Relaxed structures from a DFT study of 1,3-dimethylimidazol-2-ylidene adsorbed on α-cristobalite SiO2(101) with 4.9 single silanols per nm²

They can include metastable forms and reference structures, such as a clean host or a free molecule. Learned potentials proposed many of the starting structures, and made any amorphous part.

A slab (C5H24N2O64Si32), relaxed in r2SCAN+rVV10 with the first 40 atoms held:
127
Lattice="12.8567 0 0 -2.0524 12.6918 0 0 0 29" pbc="T T F"
H 7.08 2.814 5
H 3.353 5.987 5
H -0.375 9.16 5
H 8.755 12.333 5
H 1.73 0.184 5.474
H 10.859 3.357 5.474
H 7.132 6.53 5.474
H 3.405 9.703 5.474
O 5.86 1.102 6.332
O 2.133 4.275 6.332
O 11.262 7.448 6.332
O 7.535 10.621 6.332
Si 6.589 2.542 6.355
Si 2.862 5.715 6.355
Si -0.866 8.888 6.355
Si 8.264 12.061 6.355
Si 2.254 0.294 6.843
O 9.267 0.518 6.773
Si 11.383 3.467 6.843
O 5.539 3.691 6.773
Si 7.656 6.64 6.843
O 1.812 6.864 6.773
Si 3.929 9.813 6.843
O 10.941 10.037 6.773
O 0 2.816 6.898
O 9.129 5.989 6.898
O 5.402 9.162 6.898
O 1.675 12.335 6.898
Si 5.232 0.017 7.345
O 2.383 1.84 7.29
Si 1.505 3.19 7.345
O 11.512 5.013 7.29
Si 10.634 6.363 7.345
O 7.785 8.186 7.29
Si 6.907 9.536 7.345
O 4.058 11.358 7.29
O 7.806 2.577 7.414
O 4.078 5.75 7.414
O 0.351 8.923 7.414
O 9.48 12.096 7.414
Si 9.106 1.72 7.849
Si 10.772 11.236 7.85
O 10.407 2.678 7.863
Si 5.375 4.889 7.859
O 6.68 5.844 7.866
Si 1.651 8.074 7.864
O 2.965 9.01 7.861
O -0.778 12.187 7.865
O 5.316 0.639 8.824
O 1.531 3.814 8.834
O 10.659 6.994 8.829
O 6.938 10.155 8.831
O 10.486 10.656 9.327
O 8.925 1.156 9.352
O 5.165 4.331 9.366
O 1.457 7.598 9.403
O 1.762 11.621 10.134
Si 4.591 0.339 10.233
O 0.023 2.169 10.235
O 9.151 5.341 10.217
Si 0.867 3.552 10.277
Si 9.966 6.742 10.256
O 5.489 8.479 10.268
Si 6.26 9.91 10.263
O 3.575 1.572 10.487
O -0.106 4.797 10.621
O 8.954 7.953 10.594
O 5.236 11.116 10.571
Si 11.024 10.848 10.842
Si 9.365 1.378 10.893
Si 5.583 4.493 10.923
Si 1.863 7.84 10.957
O -0.365 10.223 10.952
O 10.828 0.775 11.188
O 7.083 3.951 11.174
O 3.334 7.223 11.238
O -1.726 12.415 11.222
O 9.464 2.945 11.277
O 5.721 0.355 11.402
Si 12.39 1.113 11.373
O 2.013 3.49 11.417
Si 8.632 4.322 11.371
O 5.63 6.054 11.353
O 11.107 6.72 11.403
Si 4.904 7.491 11.416
O 7.41 9.939 11.402
Si 1.105 10.791 11.401
O 1.944 9.366 11.472
Si 3.329 2.582 11.725
Si 8.732 9.074 11.743
Si 5.023 12.232 11.73
O 8.293 0.602 11.815
O 4.572 3.63 11.85
Si -0.39 5.915 11.753
O 10.002 10.063 11.837
O 0.821 6.979 11.868
O 1.127 11.682 12.698
O -0.182 1.778 12.84
O 8.875 5.035 12.827
H 3.092 0.693 12.907
O 5.177 8.2 12.876
H 0.736 1.696 13.138
O 3.047 1.69 13.051
H 9.791 5.009 13.136
H 6.111 8.235 13.134
H 4.917 10.51 13.121
O -0.689 5.177 13.182
H 8.671 7.404 13.226
O 8.382 8.322 13.153
O 4.929 11.474 13.168
H -0.39 4.263 13.258
H 1.417 8.555 13.977
H 2.958 7.682 14.068
H 1.8 11.03 14.076
C 2.223 8.249 14.636
H 4.635 0.55 14.668
C 2.516 10.698 14.87
H 6.379 0.551 14.987
N 2.856 9.444 15.181
C 5.405 0.266 15.381
H 1.825 7.643 15.448
N 3.322 11.513 15.552
C 3.909 9.462 16.069
H 5.224 0.756 16.337
C 4.203 10.768 16.3
H 4.353 8.558 16.444
H 4.964 11.224 16.907

A slab (C5H24N2O64Si32), relaxed in r2SCAN+rVV10 with the first 40 atoms held:
127
Lattice="12.8567 0 0 -2.0524 12.6918 0 0 0 29" pbc="T T F"
H 7.08 2.814 5
H 3.353 5.987 5
H -0.375 9.16 5
H 8.755 12.333 5
H 1.73 0.184 5.474
H 10.859 3.357 5.474
H 7.132 6.53 5.474
H 3.405 9.703 5.474
O 5.86 1.102 6.332
O 2.133 4.275 6.332
O 11.262 7.448 6.332
O 7.535 10.621 6.332
Si 6.589 2.542 6.355
Si 2.862 5.715 6.355
Si -0.866 8.888 6.355
Si 8.264 12.061 6.355
Si 2.254 0.294 6.843
O 9.267 0.518 6.773
Si 11.383 3.467 6.843
O 5.539 3.691 6.773
Si 7.656 6.64 6.843
O 1.812 6.864 6.773
Si 3.929 9.813 6.843
O 10.941 10.037 6.773
O 0 2.816 6.898
O 9.129 5.989 6.898
O 5.402 9.162 6.898
O 1.675 12.335 6.898
Si 5.232 0.017 7.345
O 2.383 1.84 7.29
Si 1.505 3.19 7.345
O 11.512 5.013 7.29
Si 10.634 6.363 7.345
O 7.785 8.186 7.29
Si 6.907 9.536 7.345
O 4.058 11.358 7.29
O 7.806 2.577 7.414
O 4.078 5.75 7.414
O 0.351 8.923 7.414
O 9.48 12.096 7.414
Si 9.11 1.72 7.85
O 10.405 2.681 7.863
Si 5.374 4.889 7.861
O 6.678 5.846 7.864
Si 1.647 8.064 7.858
O 2.954 9.016 7.865
Si 10.778 11.245 7.852
O -0.766 12.183 7.864
O 5.251 0.636 8.832
O 1.553 3.877 8.786
O 10.677 6.991 8.831
O 6.909 10.143 8.847
O 8.948 1.139 9.35
O 5.188 4.313 9.364
O 1.42 7.528 9.367
O 10.54 10.732 9.365
O 0.152 2.134 10.152
Si 0.868 3.581 10.209
O 9.138 5.36 10.209
Si 4.596 0.415 10.285
Si 9.99 6.737 10.26
O 5.427 8.511 10.29
Si 6.242 9.91 10.296
O 1.756 11.685 10.312
O -0.193 4.768 10.495
O 3.582 1.624 10.606
O 9.009 7.979 10.584
O 5.264 11.145 10.653
Si 9.459 1.377 10.869
Si 5.628 4.514 10.913
Si 1.858 7.683 10.919
Si 11.03 10.95 10.892
O 3.335 7.077 11.13
O -0.375 10.268 11.074
O 10.931 0.815 11.157
O 9.506 2.951 11.237
O 7.112 3.933 11.178
O 2.056 3.691 11.296
O 5.713 6.083 11.288
O 5.778 0.435 11.392
Si 12.492 1.254 11.447
Si 8.66 4.316 11.358
O 11.107 6.676 11.43
Si 4.872 7.458 11.4
O 1.948 9.237 11.376
O 7.398 9.874 11.435
Si 1.159 10.643 11.405
O -1.67 12.478 11.371
Si 3.296 2.756 11.741
Si -0.413 5.797 11.723
Si 8.771 9.078 11.741
O 8.405 0.596 11.833
O 0.819 6.846 11.839
O 9.977 10.149 11.843
Si 5.069 12.308 11.767
O 4.611 3.695 11.873
O -0.058 2.046 12.779
O 8.931 4.999 12.824
O 5.009 8.106 12.885
O 1.353 11.283 12.897
H -0.417 3.989 13.035
H 1.213 12.235 12.991
O 2.862 2.009 13.121
O -0.7 4.932 13.071
H 9.864 4.995 13.087
H 1.879 2.025 13.191
H 8.69 7.357 13.166
O 8.597 8.319 13.182
H 5.889 8.381 13.16
O 4.916 11.689 13.266
H 4.101 11.203 13.43
H 10.709 2.325 13.859
H 9.022 1.744 13.952
H -1.072 11.191 14.156
H 12.556 0.754 14.272
H 10.837 9.7 14.274
C 9.983 1.774 14.457
C 11.765 0.065 14.553
N 10.477 0.409 14.601
C 11.029 10.665 14.736
N 9.794 11.437 14.729
H 6.587 12.008 14.816
C 7.663 11.976 14.813
C 8.526 10.928 14.896
H 8.354 9.872 14.999
H 9.874 2.233 15.439
H -1.478 10.53 15.759

A slab (C5H24N2O64Si32), relaxed in r2SCAN+rVV10 with the first 40 atoms held:
127
Lattice="12.8567 0 0 -2.0524 12.6918 0 0 0 29" pbc="T T F"
H 7.08 2.814 5
H 3.353 5.987 5
H -0.375 9.16 5
H 8.755 12.333 5
H 1.73 0.184 5.474
H 10.859 3.357 5.474
H 7.132 6.53 5.474
H 3.405 9.703 5.474
O 5.86 1.102 6.332
O 2.133 4.275 6.332
O 11.262 7.448 6.332
O 7.535 10.621 6.332
Si 6.589 2.542 6.355
Si 2.862 5.715 6.355
Si -0.866 8.888 6.355
Si 8.264 12.061 6.355
Si 2.254 0.294 6.843
O 9.267 0.518 6.773
Si 11.383 3.467 6.843
O 5.539 3.691 6.773
Si 7.656 6.64 6.843
O 1.812 6.864 6.773
Si 3.929 9.813 6.843
O 10.941 10.037 6.773
O 0 2.816 6.898
O 9.129 5.989 6.898
O 5.402 9.162 6.898
O 1.675 12.335 6.898
Si 5.232 0.017 7.345
O 2.383 1.84 7.29
Si 1.505 3.19 7.345
O 11.512 5.013 7.29
Si 10.634 6.363 7.345
O 7.785 8.186 7.29
Si 6.907 9.536 7.345
O 4.058 11.358 7.29
O 7.806 2.577 7.414
O 4.078 5.75 7.414
O 0.351 8.923 7.414
O 9.48 12.096 7.414
Si 9.11 1.721 7.85
O 10.405 2.681 7.863
Si 5.374 4.889 7.861
O 6.678 5.846 7.864
Si 1.647 8.064 7.858
O 2.954 9.017 7.865
Si 10.778 11.244 7.851
O -0.766 12.183 7.864
O 5.253 0.633 8.834
O 1.552 3.875 8.787
O 10.681 6.99 8.831
O 6.909 10.142 8.847
O 8.949 1.141 9.351
O 5.187 4.313 9.364
O 1.421 7.527 9.367
O 10.538 10.728 9.363
O 0.154 2.131 10.156
Si 0.869 3.579 10.21
O 9.141 5.355 10.204
Si 4.597 0.412 10.287
Si 9.991 6.734 10.258
O 5.425 8.508 10.287
Si 6.242 9.906 10.296
O 1.755 11.684 10.313
O -0.193 4.765 10.498
O 3.586 1.623 10.607
O 9.007 7.974 10.577
O 5.265 11.142 10.655
Si 9.46 1.377 10.871
Si 5.628 4.512 10.913
Si 1.858 7.682 10.919
Si 11.029 10.943 10.89
O 3.335 7.075 11.132
O -0.375 10.26 11.07
O 10.932 0.813 11.158
O 9.507 2.95 11.243
O 7.113 3.931 11.174
O 2.057 3.689 11.297
O 5.714 6.082 11.289
O 5.778 0.428 11.396
Si 12.495 1.248 11.45
Si 8.661 4.315 11.356
O 11.106 6.675 11.429
Si 4.873 7.456 11.4
O 1.95 9.236 11.377
O 7.398 9.867 11.436
Si 1.157 10.641 11.404
O -1.67 12.47 11.369
Si 3.297 2.754 11.742
Si -0.413 5.797 11.724
Si 8.771 9.069 11.738
O 8.406 0.595 11.832
O 0.818 6.846 11.839
O 9.977 10.14 11.841
Si 5.072 12.304 11.769
O 4.613 3.694 11.874
O -0.053 2.032 12.785
O 8.928 5.005 12.82
O 5.012 8.107 12.883
O 1.344 11.28 12.898
H -0.415 3.993 13.041
H 1.211 12.233 12.991
O 2.862 2.007 13.121
O -0.7 4.934 13.074
H 9.86 4.994 13.088
H 1.879 2.02 13.19
H 8.686 7.34 13.15
O 8.599 8.302 13.175
H 5.894 8.374 13.158
O 4.929 11.687 13.27
H 4.126 11.181 13.434
H 10.767 2.264 13.87
H 9.076 1.688 13.954
H -1.032 11.113 14.163
H 12.603 0.679 14.264
H 10.865 9.628 14.258
C 10.036 1.713 14.462
C 9.758 12.685 14.546
N 10.524 0.345 14.601
C 11.063 10.585 14.733
N 9.834 11.367 14.732
C 7.706 11.918 14.824
H 6.63 11.957 14.834
C 8.563 10.866 14.91
H 8.386 9.812 15.021
H 9.925 2.166 15.447
H -1.451 10.434 15.756
